Relaxed surfaces of ZrMnP (Pnma)

Miller indices refer to the conventional cell with roughly a = 6.4 Å, b = 3.6 Å, c = 7.6 Å. A slab's termination, or an adsorbate's site, needn't be the most stable one. Unless it was free, the lattice is the bulk crystal's, which may come from another functional.

A (112) slab (20 Mn, 20 P and 20 Zr atoms, net moment 49.3 μB), relaxed in r2SCAN:
60
Lattice="7.4027 0 0 3.562 9.8793 0 0 0 26.0068" pbc="T T F"
P 6.301 4.295 7.503
Mn 7.777 6.102 7.541
P 1.83 1.86 7.556
Zr 3.833 3.495 7.87
Mn 4.965 9.38 8
Zr 9.69 8.357 8.085
Mn 3.909 0.648 8.158
Zr 6.641 1.682 8.268
Zr 5.047 6.462 8.522
P 7.068 8.208 8.53
P 2.506 5.751 8.581
Mn 8.427 3.861 8.771
Mn 6.057 4.177 9.925
P 4.617 2.26 10.011
P 3.568 9.714 10.022
Zr 2.028 1.573 10.243
Zr 7.912 6.361 10.396
Mn 3.227 7.383 10.532
Mn 5.679 8.545 10.568
Zr 8.401 9.546 10.723
Zr 3.287 4.499 10.889
P 5.323 6.244 11.136
Mn 6.68 1.901 11.208
P 8.133 3.813 11.164
P 2.833 0.243 12.426
Mn 4.279 2.14 12.362
P 9.207 7.676 12.447
Zr 3.817 9.425 12.668
Zr 6.111 4.351 12.837
Mn 8.868 5.375 13.003
Mn 3.877 6.531 13.004
Zr 6.635 7.555 13.17
Zr 1.526 2.481 13.338
P 6.351 1.784 13.581
P 3.539 4.23 13.56
Mn 8.467 9.766 13.645
Mn 2.504 0.125 14.799
P 4.613 8.094 14.843
P 7.423 5.662 14.871
Zr 9.458 7.407 15.118
Zr 4.345 2.36 15.284
Mn 7.066 3.362 15.439
Mn 2.116 4.523 15.474
Zr 4.834 5.545 15.61
Zr 7.155 0.454 15.764
P 1.775 2.192 15.985
P 8.128 9.646 15.996
Mn 6.688 7.729 16.082
Mn 4.319 8.045 17.236
P 2.837 6.155 17.426
P 5.677 3.698 17.477
Zr 7.698 5.444 17.485
Zr 2.543 0.345 17.739
Mn 5.275 1.379 17.848
Zr 3.056 3.549 17.922
Mn 7.78 2.526 18.006
Zr 8.913 8.411 18.137
P 7.354 0.167 18.451
Mn 4.968 5.804 18.466
P 6.445 7.612 18.504

A (210) slab (20 Mn, 20 P and 20 Zr atoms, net moment 49.6 μB), relaxed in r2SCAN:
60
Lattice="7.5863 0 0 0 9.7135 0 0 0 25.9981" pbc="T T F"
P 0.968 0.431 7.464
P 2.825 5.288 7.464
Zr 2.378 2.714 7.817
Zr 1.416 7.571 7.817
Mn 0.469 4.788 8.117
Mn 3.324 9.645 8.117
Mn 7.133 2.265 8.186
Mn 4.247 7.121 8.186
Zr 5.146 4.372 8.638
Zr 6.233 9.229 8.638
P 4.76 1.759 8.655
P 6.619 6.616 8.655
P 0.983 3.179 9.957
P 2.81 8.036 9.957
Zr 1.326 0.534 10.176
Zr 2.468 5.39 10.176
Mn 3.346 2.596 10.506
Mn 0.447 7.453 10.506
Mn 4.27 0.122 10.633
Mn 7.109 4.978 10.633
Zr 6.223 2.177 11.012
Zr 5.157 7.034 11.012
P 4.757 4.403 11.251
P 6.623 9.259 11.251
P 2.814 1.031 12.33
P 0.979 5.888 12.33
Zr 1.333 3.248 12.582
Zr 2.46 8.105 12.582
Mn 0.446 0.467 12.961
Mn 4.239 2.82 13.037
Mn 3.347 5.324 12.961
Mn 7.14 7.676 13.037
Zr 5.126 0.039 13.416
Zr 6.254 4.896 13.416
P 6.607 2.256 13.668
P 4.773 7.113 13.668
P 2.83 3.741 14.747
P 0.963 8.598 14.747
Zr 2.429 1.11 14.986
Zr 1.364 5.966 14.986
Mn 0.477 3.165 15.365
Mn 3.316 8.022 15.365
Mn 7.139 0.691 15.492
Mn 4.24 5.548 15.492
Zr 5.119 2.753 15.822
Zr 6.261 7.61 15.822
P 4.776 0.108 16.041
P 6.603 4.965 16.041
P 0.967 1.528 17.343
P 2.826 6.385 17.343
Zr 2.44 3.772 17.36
Zr 1.353 8.629 17.36
Mn 3.339 1.022 17.812
Mn 0.454 5.879 17.812
Mn 7.117 3.356 17.881
Mn 4.263 8.213 17.881
Zr 6.171 0.573 18.181
Zr 5.209 5.43 18.181
P 4.761 2.856 18.534
P 6.618 7.712 18.534

A (101) slab (12 Mn, 12 P and 12 Zr atoms, net moment 28.6 μB), relaxed in r2SCAN:
36
Lattice="3.631 0 0 0 9.9583 0 0 0 28.3936" pbc="T T F"
P 0.908 7.583 7.463
Zr 2.723 9.523 7.616
Zr 0.908 4.973 7.87
Mn 2.723 2.705 8.208
P 0.908 1.127 8.691
Mn 2.723 6.933 8.896
Mn 0.908 8.791 9.666
P 2.723 4.617 9.781
Mn 0.908 3.105 10.216
Zr 2.723 0.891 10.688
Zr 0.908 6.134 11.039
P 2.723 8.103 11.081
P 0.908 1.852 12.413
Zr 2.723 3.832 12.424
Zr 0.908 9.09 12.775
Mn 2.723 6.856 13.253
P 0.908 5.354 13.662
Mn 2.723 1.178 13.824
Mn 0.908 3.001 14.57
P 2.723 8.783 14.731
Mn 0.908 7.281 15.14
Zr 2.723 5.047 15.619
Zr 0.908 0.347 15.97
P 2.723 2.327 15.98
P 0.908 6.034 17.313
Zr 2.723 8.003 17.354
Zr 0.908 3.288 17.706
Mn 2.723 1.074 18.177
P 0.908 9.52 18.613
Mn 2.723 5.346 18.728
Mn 0.908 7.204 19.497
P 2.723 3.052 19.703
Mn 0.908 1.474 20.185
Zr 2.723 9.164 20.524
Zr 0.908 4.614 20.777
P 2.723 6.554 20.93

A (103) slab (20 Mn, 20 P and 20 Zr atoms, net moment 51.9 μB), relaxed in r2SCAN:
60
Lattice="3.631 0 0 0 20.7869 0 0 0 26.214" pbc="T T F"
P 2.723 0.799 7.628
Mn 2.723 15.544 7.681
Mn 0.908 6.941 8.147
P 2.723 17.887 8.067
Mn 2.723 4.835 8.35
Zr 2.723 9.155 8.263
Zr 0.908 19.839 8.347
Zr 0.908 2.455 8.475
Zr 2.723 12.493 8.526
P 0.908 14.387 8.727
Mn 0.908 16.828 9.171
P 0.908 10.71 9.353
P 2.723 6.88 9.857
Mn 2.723 0.727 10.035
P 2.723 3.131 10.362
Zr 2.723 15.063 10.626
Zr 0.908 5.104 10.702
Mn 0.908 12.739 10.671
Zr 2.723 18.473 10.729
Zr 0.908 8.507 10.896
Mn 2.723 10.802 10.917
P 0.908 20.392 11.049
Mn 0.908 2.015 11.449
P 0.908 16.724 11.671
P 2.723 12.832 12.253
Mn 2.723 6.751 12.372
P 2.723 9.149 12.792
Zr 2.723 0.28 12.932
Zr 2.723 3.706 13.04
Mn 0.908 18.761 12.993
Zr 0.908 11.075 13.175
Mn 2.723 16.806 13.221
Zr 0.908 14.501 13.282
P 0.908 5.632 13.422
Mn 0.908 8.029 13.842
P 0.908 1.949 13.961
P 2.723 18.843 14.543
Mn 2.723 12.766 14.765
P 2.723 15.176 15.165
Mn 0.908 3.979 15.297
Zr 2.723 6.274 15.318
Mn 2.723 2.042 15.543
Zr 2.723 9.677 15.512
Zr 0.908 17.095 15.485
Zr 0.908 20.505 15.588
P 0.908 11.649 15.852
Mn 0.908 14.054 16.179
P 0.908 7.901 16.357
P 2.723 4.071 16.861
Mn 2.723 18.74 17.043
P 2.723 0.393 17.487
Zr 0.908 2.288 17.688
Zr 2.723 12.326 17.739
Mn 0.908 9.946 17.864
Zr 2.723 15.729 17.867
Zr 0.908 5.626 17.951
Mn 2.723 7.84 18.067
P 0.908 17.68 18.147
Mn 0.908 20.024 18.534
P 0.908 13.982 18.586

A (212) slab (24 Mn, 24 P and 24 Zr atoms, net moment 59.3 μB), relaxed in r2SCAN:
72
Lattice="9.7135 0 0 -4.2843 8.9895 0 0 0 27.0634" pbc="T T F"
P -3.238 8.214 7.443
Zr 3.865 8.657 7.636
Mn 5.478 6.073 8.09
Zr 3.203 0.513 8.171
Mn 0.454 1.501 8.207
P 5.819 0.794 8.343
P 2.287 3.062 8.351
Mn 7.65 2.312 8.562
Mn -1.675 6.782 8.78
Zr 4.847 3.24 8.861
P 7.112 4.63 9.203
Zr 0.036 4.18 9.379
P 3.703 6.903 9.511
Zr 1.087 7.336 9.527
Mn 2.795 4.773 10.113
Zr -3.752 8.257 10.153
Mn 7.451 0.224 10.259
P -0.465 1.836 10.465
Mn 4.973 1.075 10.646
P -1.113 8.468 10.56
Mn 5.348 5.49 10.744
Zr 2.18 1.997 10.846
Zr 7.045 2.968 11.416
P 4.391 3.392 11.438
P 1.021 5.581 11.535
Zr -1.616 6.006 11.543
Mn 0.111 3.495 12.225
Zr 3.248 6.967 12.157
Mn 0.482 7.924 12.295
P 6.541 0.546 12.459
P 5.89 7.163 12.584
Mn -2.041 8.751 12.725
Mn 2.604 4.201 12.809
Zr 9.176 0.71 12.887
Zr 4.32 1.666 13.461
P 1.676 2.099 13.472
P -1.676 4.303 13.591
Zr 5.394 4.736 13.602
Zr 0.538 5.692 14.176
Mn 7.109 2.201 14.255
Mn -2.243 6.641 14.339
P -0.461 8.228 14.48
P 3.173 5.856 14.604
Mn -0.111 2.907 14.839
Mn 4.947 7.467 14.769
Zr 2.181 8.424 14.907
Zr 1.616 0.396 15.521
P 8.692 0.821 15.529
P 5.322 3.01 15.625
Zr 2.669 3.434 15.647
Zr 7.534 4.405 16.217
Mn 4.365 0.912 16.319
Mn 4.74 5.327 16.418
P -3.171 6.924 16.503
P 0.465 4.566 16.599
Mn 2.263 6.178 16.804
Zr -0.532 7.135 16.91
Mn 6.919 1.63 16.951
Zr 4.342 8.056 17.537
P 1.726 8.488 17.552
Zr -0.036 2.222 17.685
P 2.601 1.772 17.86
Zr 4.866 3.162 18.203
Mn -2.61 8.61 18.284
Mn 2.063 4.09 18.502
P 7.426 3.34 18.713
P 3.894 5.608 18.72
Mn -0.454 4.901 18.856
Zr 6.51 5.889 18.892
Mn 4.235 0.329 18.974
Zr 1.564 6.735 19.427
P -1.046 7.177 19.62

A (302) slab (24 Mn, 24 P and 24 Zr atoms, net moment 64.4 μB), relaxed in r2SCAN:
72
Lattice="3.631 0 0 0 26.1615 0 0 0 26.4066" pbc="T T F"
Mn 2.723 0.122 7.428
Zr 0.908 2.477 7.568
P 0.908 5.1 7.648
P 0.908 24.695 7.686
Zr 2.723 6.974 8.142
Mn 0.908 22.318 8.078
Mn 2.723 4.198 8.936
Zr 0.908 19.371 9.048
Mn 2.723 9.924 9.297
P 2.723 21.251 9.317
P 2.723 1.758 9.35
Zr 0.908 12.201 9.405
P 0.908 8.291 9.493
P 0.908 14.84 9.493
Zr 2.723 24.075 9.541
Mn 0.908 0.208 9.556
Zr 2.723 16.779 9.887
Mn 0.908 5.858 10.034
Mn 2.723 13.944 10.774
Zr 0.908 2.99 10.902
P 2.723 11.499 11.214
Zr 0.908 21.939 11.215
P 2.723 4.915 11.301
Mn 0.908 9.936 11.343
Mn 2.723 19.598 11.252
Zr 2.723 7.676 11.407
P 0.908 18.061 11.358
P 0.908 24.668 11.433
Zr 2.723 0.472 11.834
Mn 0.908 15.628 11.859
Zr 0.908 12.74 12.746
Mn 2.723 23.742 12.661
P 2.723 14.675 13.128
P 2.723 21.239 13.054
Mn 2.723 3.293 13.219
Zr 0.908 5.564 13.158
Zr 2.723 17.416 13.248
Mn 0.908 19.687 13.187
P 0.908 8.305 13.278
P 0.908 1.741 13.353
Zr 2.723 10.241 13.66
Mn 0.908 25.399 13.746
Mn 2.723 7.352 14.548
Zr 0.908 22.508 14.572
P 2.723 4.919 15.049
Zr 0.908 15.304 14.999
P 2.723 24.474 14.973
Mn 2.723 13.044 15.063
P 0.908 18.065 15.106
Zr 2.723 1.041 15.192
Mn 0.908 3.382 15.155
P 0.908 11.481 15.193
Zr 2.723 19.99 15.504
Mn 0.908 9.036 15.633
Mn 2.723 17.122 16.372
Zr 0.908 6.201 16.52
P 2.723 8.14 16.914
P 2.723 14.689 16.914
Mn 2.723 22.772 16.85
Zr 0.908 25.067 16.866
Zr 2.723 10.779 17.002
P 0.908 1.729 17.09
Mn 0.908 13.056 17.109
P 0.908 21.222 17.056
Zr 2.723 3.609 17.358
Mn 0.908 18.782 17.47
Mn 2.723 0.662 18.328
Zr 0.908 16.006 18.264
P 2.723 24.446 18.721
P 2.723 17.88 18.759
Zr 2.723 20.503 18.838
Mn 0.908 22.858 18.978

A (013) slab (20 Mn, 20 P and 20 Zr atoms, net moment 52 μB), relaxed in r2SCAN:
60
Lattice="6.451 0 0 0 13.2744 0 0 0 24.2212" pbc="T T F"
P 1.685 1.652 7.649
Zr 0.246 5.919 7.585
P 1.54 8.29 7.649
Zr 2.98 12.556 7.585
Mn 2.332 3.936 7.823
Mn 0.893 10.574 7.823
Mn 4.127 1.889 8.014
Mn 5.55 8.526 8.014
P 4.734 4.306 8.18
P 4.943 10.943 8.18
Zr 3.39 6.58 8.418
Zr 6.286 13.217 8.418
Zr 0.206 2.971 9.495
Zr 3.02 9.608 9.495
P 1.518 5.328 9.791
P 1.708 11.965 9.791
Mn 2.358 1.004 9.92
Mn 0.868 7.641 9.92
Mn 5.581 5.636 10.162
Mn 4.096 12.273 10.162
P 4.77 1.293 10.315
P 4.906 7.93 10.315
Zr 3.46 3.622 10.495
Zr 6.216 10.259 10.495
Zr 0.22 0.009 11.658
Zr 3.005 6.646 11.658
P 1.501 2.36 11.835
P 1.724 8.997 11.835
Mn 0.862 4.658 11.954
Mn 2.363 11.295 11.954
Mn 5.589 2.657 12.267
Mn 4.088 9.294 12.267
P 4.95 4.955 12.387
P 4.727 11.592 12.387
Zr 3.446 0.669 12.564
Zr 6.231 7.306 12.564
Zr 2.991 3.694 13.726
Zr 0.235 10.331 13.726
P 1.681 6.022 13.907
P 1.545 12.659 13.907
Mn 0.87 1.68 14.059
Mn 2.355 8.317 14.059
Mn 4.093 6.311 14.301
Mn 5.583 12.948 14.301
P 4.933 1.987 14.431
P 4.744 8.625 14.431
Zr 6.245 4.345 14.726
Zr 3.431 10.982 14.726
Zr 3.061 0.735 15.803
Zr 0.165 7.372 15.803
P 1.717 3.009 16.042
P 1.508 9.646 16.042
Mn 2.324 5.427 16.207
Mn 0.901 12.064 16.207
Mn 4.119 3.379 16.399
Mn 5.558 10.016 16.399
Zr 6.205 1.396 16.636
P 4.766 5.663 16.572
Zr 3.471 8.033 16.636
P 4.911 12.3 16.572

A (213) slab (24 Mn, 24 P and 24 Zr atoms, net moment 62.1 μB), relaxed in r2SCAN:
72
Lattice="9.7135 0 0 -1.5697 10.4827 0 0 0 25.8312" pbc="T T F"
P 8.564 2.984 7.469
P -0.524 10.47 7.934
Mn 0.581 4.417 8.008
Zr 8.145 0.457 8.105
Mn 8.173 8.235 8.106
Zr 7.547 5.302 8.321
Zr 3.212 1.11 8.859
Mn 1.109 8.799 8.85
P 0.087 6.594 8.967
Mn 0.429 2.052 9.148
Zr 2.736 6.211 9.128
P 5.835 1.375 9.203
P 2.285 3.593 9.474
Mn 7.654 2.893 9.683
P 6.434 8.85 9.677
Zr 3.822 9.224 9.779
Mn 5.496 6.604 9.864
Zr 4.892 3.742 10.046
Mn 8.046 7.179 10.617
Zr -1.037 10.033 10.572
Zr 0.054 4.56 10.804
Mn 7.479 0.493 10.871
P 7.108 4.988 10.89
P 1.596 10.139 11.022
P 9.262 2.002 11.379
Mn 4.953 1.192 11.453
P 3.728 7.149 11.459
Zr 1.095 7.537 11.511
Mn 2.817 4.942 11.657
Zr 2.181 2.106 11.76
Zr 5.961 8.384 12.282
Mn 5.319 5.531 12.389
Zr 7.034 2.914 12.563
P 4.386 3.34 12.631
Mn 3.183 9.276 12.627
P -1.108 8.483 12.742
P 6.537 0.336 13.089
P 1.043 5.478 13.2
Mn 0.676 10.025 13.204
Zr 8.109 5.905 13.268
Mn 0.11 3.288 13.442
Zr 9.181 0.435 13.55
Zr 3.249 6.713 14.071
Mn 2.612 3.876 14.174
Zr 4.335 1.281 14.32
P 1.701 1.67 14.373
Mn 0.476 7.626 14.378
P 5.881 6.817 14.452
P 2.264 9.162 14.809
P 8.035 3.831 14.941
Zr 5.375 4.259 15.027
Mn 7.663 8.325 14.96
Mn 7.097 1.64 15.214
Zr 4.896 9.268 15.26
Zr 0.537 5.076 15.785
Mn -0.067 2.215 15.967
Mn 7.488 5.925 16.148
Zr 0.038 10.078 16.052
P 7.139 10.451 16.154
P 3.144 5.226 16.357
P -0.406 7.443 16.628
Zr 2.693 2.607 16.703
Mn 5.001 6.766 16.683
P 5.342 2.225 16.864
Mn 4.32 0.02 16.981
Zr 2.217 7.708 16.972
Zr 7.596 3.516 17.51
Mn 6.97 0.583 17.725
Zr 6.998 8.362 17.727
Mn 4.848 4.401 17.823
P 4.384 8.832 17.897
P 6.578 5.834 18.362

A (201) slab (16 Mn, 16 P and 16 Zr atoms, net moment 44.4 μB), relaxed in r2SCAN:
48
Lattice="3.631 0 0 0 16.487 0 0 0 25.9339" pbc="T T F"
Mn 2.723 3.612 7.409
P 0.908 2.005 7.495
Mn 0.908 16.086 7.613
Zr 0.908 5.922 7.816
P 0.908 8.521 8.203
Zr 0.908 13.06 8.258
P 2.723 14.893 8.734
Zr 2.723 10.403 8.803
Zr 2.723 1.181 9.268
Mn 2.723 7.493 9.372
Mn 0.908 3.454 9.543
P 2.723 5.019 9.509
P 0.908 11.504 10.411
Mn 2.723 13.038 10.48
Mn 0.908 9.033 10.637
Zr 0.908 15.358 10.698
P 0.908 1.555 11.217
Zr 0.908 6.068 11.189
Zr 2.723 3.463 11.833
P 2.723 7.939 11.792
Zr 2.723 10.65 12.218
Mn 2.723 0.501 12.336
Mn 0.908 12.906 12.414
P 2.723 14.462 12.45
P 0.908 4.549 13.483
Mn 2.723 6.105 13.52
Mn 0.908 2.023 13.598
Zr 0.908 8.361 13.716
P 0.908 11.072 14.142
Zr 0.908 15.548 14.101
P 2.723 0.969 14.717
Zr 2.723 12.943 14.745
Zr 2.723 3.653 15.236
Mn 2.723 9.978 15.296
Mn 0.908 5.973 15.454
P 2.723 7.507 15.523
P 0.908 13.992 16.425
Mn 2.723 15.557 16.391
Mn 0.908 11.518 16.562
Zr 0.908 1.343 16.666
Zr 0.908 8.608 17.13
P 0.908 4.118 17.2
Zr 2.723 5.951 17.676
P 2.723 10.49 17.731
Zr 2.723 13.089 18.118
Mn 2.723 2.926 18.321
P 2.723 0.519 18.439
Mn 0.908 15.399 18.525

A (010) slab (12 Mn, 12 P and 12 Zr atoms, net moment 31.9 μB), relaxed in r2SCAN:
36
Lattice="6.451 0 0 0 7.5863 0 0 0 24.0775" pbc="T T F"
Mn 2.39 0.429 7.322
Mn 5.616 3.364 7.322
P 4.768 0.96 7.469
P 1.542 2.833 7.469
Zr 2.946 5.091 7.571
Zr 6.172 6.288 7.571
Zr 0.214 1.339 9.304
Zr 3.44 2.454 9.304
Mn 0.878 4.279 9.326
P 4.92 4.769 9.32
P 1.695 6.61 9.32
Mn 4.103 7.1 9.326
Mn 2.354 0.45 11.115
P 4.74 0.972 11.13
P 1.514 2.821 11.13
Mn 5.58 3.343 11.115
Zr 3.001 5.131 11.141
Zr 6.227 6.248 11.141
Zr 0.224 1.338 12.936
Zr 3.45 2.455 12.936
P 4.937 4.765 12.947
P 1.711 6.614 12.947
Mn 0.871 4.243 12.963
Mn 4.097 7.137 12.963
Mn 2.348 0.486 14.752
P 4.756 0.976 14.757
P 1.531 2.817 14.757
Mn 5.573 3.307 14.752
Zr 3.011 5.132 14.773
Zr 6.237 6.247 14.773
Zr 0.279 1.298 16.507
Zr 3.505 2.495 16.507
P 4.909 4.753 16.609
P 1.683 6.627 16.609
Mn 0.835 4.222 16.755
Mn 4.061 7.157 16.755

A (102) slab (16 Mn, 16 P and 16 Zr atoms, net moment 39.8 μB), relaxed in r2SCAN with the first 19 atoms held:
48
Lattice="3.631 0 0 0 14.9671 0 0 0 27.6513" pbc="T T F"
Zr 2.723 9.899 11.521
Mn 2.723 1.404 11.949
Zr 2.723 13.249 12.189
P 2.723 3.72 12.712
P 2.723 7.44 12.749
P 0.908 0.125 12.849
P 0.908 11.373 12.811
Zr 0.908 5.564 13.372
Mn 0.908 2.441 13.612
Zr 0.908 8.913 14.04
Mn 2.723 11.208 14.366
Mn 0.908 13.165 14.464
Zr 2.723 0.493 14.791
Mn 2.723 6.965 15.219
Zr 2.723 3.842 15.458
P 2.723 9.281 15.982
P 2.723 13.001 16.019
P 0.908 1.966 16.081
P 0.908 5.686 16.119
Zr 0.908 12.74 7.527
Mn 2.723 0.004 7.729
Mn 0.908 2.189 7.776
Zr 2.723 4.401 8.252
Mn 2.723 10.826 8.577
Zr 2.723 7.704 9.002
P 2.723 1.896 9.475
P 0.908 5.794 9.549
P 0.908 9.511 9.549
P 2.723 13.112 9.459
Zr 0.908 0.033 10.086
Mn 0.908 11.843 10.36
Zr 0.908 3.366 10.742
Mn 2.723 5.641 11.108
Mn 0.908 7.596 11.171
Zr 0.908 11.115 16.639
Mn 0.908 8.023 16.813
Zr 0.908 14.471 17.313
Mn 2.723 1.78 17.63
Mn 0.908 3.753 17.722
Zr 2.723 6.033 18.141
Mn 2.723 12.514 18.465
Zr 2.723 9.407 18.753
P 0.908 7.583 19.177
P 2.723 3.651 19.278
P 2.723 14.885 19.296
P 0.908 11.295 19.364
Zr 0.908 1.785 19.765
Mn 0.908 13.565 20.117

A (211) slab (20 Mn, 20 P and 20 Zr atoms, net moment 48.9 μB), relaxed in r2SCAN with the first 22 atoms held:
60
Lattice="8.4104 0 0 -3.1352 9.1937 0 0 0 25.8739" pbc="T T F"
Mn 3.404 1.053 11.116
Mn 1.871 8.14 11.479
P -0.301 3.249 12.096
Zr 3.45 5.741 12.125
P 3.905 3.111 12.236
Zr 0.813 0.845 12.429
Mn 6.042 4.431 12.354
Zr 6.03 1.489 12.465
Mn -2.334 7.096 12.54
P -0.197 8.416 12.658
Zr 0.257 5.787 12.769
P 4.008 8.278 12.797
Mn 1.836 3.387 13.414
Mn 3.439 1.28 13.778
P -1.868 5.583 14.394
Zr 1.883 8.074 14.423
P 2.337 5.445 14.534
Zr -0.755 3.178 14.727
Mn 4.474 6.765 14.652
Mn 7.644 0.236 14.838
Zr 4.462 3.822 14.763
P 1.371 1.556 14.956
P -0.335 7.713 7.471
Zr 6.641 1.065 7.628
P 3.939 7.653 7.569
Mn -2.385 8.966 7.733
Mn 0.805 2.464 7.92
Zr 0.841 5.393 7.918
Zr 5.993 6.053 7.934
P 2.928 3.72 8.027
P -1.232 3.688 8.067
Zr 3.305 1.088 8.226
Mn 1.81 7.944 8.72
Mn 3.431 5.802 9.156
P 1.269 0.921 9.835
Zr 5.018 3.424 9.767
P 5.435 0.793 9.919
Mn 7.566 2.09 10.035
Mn -0.743 4.756 10.212
Zr -0.767 7.694 10.151
Zr 4.428 8.333 10.169
P 1.369 6.095 10.369
Zr 1.823 3.447 10.497
P 5.579 5.94 10.505
P 5.553 1.407 15.079
Zr -1.311 8.117 15.073
Mn 0.257 5.734 15.702
Mn 1.847 3.616 16.191
Zr 3.495 1.22 16.697
P 4.963 7.838 16.865
Mn 2.943 9.074 16.935
Zr 6.115 5.465 16.996
Zr 2.93 6.137 16.979
P 0.868 7.819 16.992
Mn 6.041 2.524 17.216
Zr 0.236 1.201 17.277
P -0.288 3.769 17.384
P 3.995 3.781 17.438
Mn -1.281 8.039 17.997
Mn 0.271 5.874 18.329
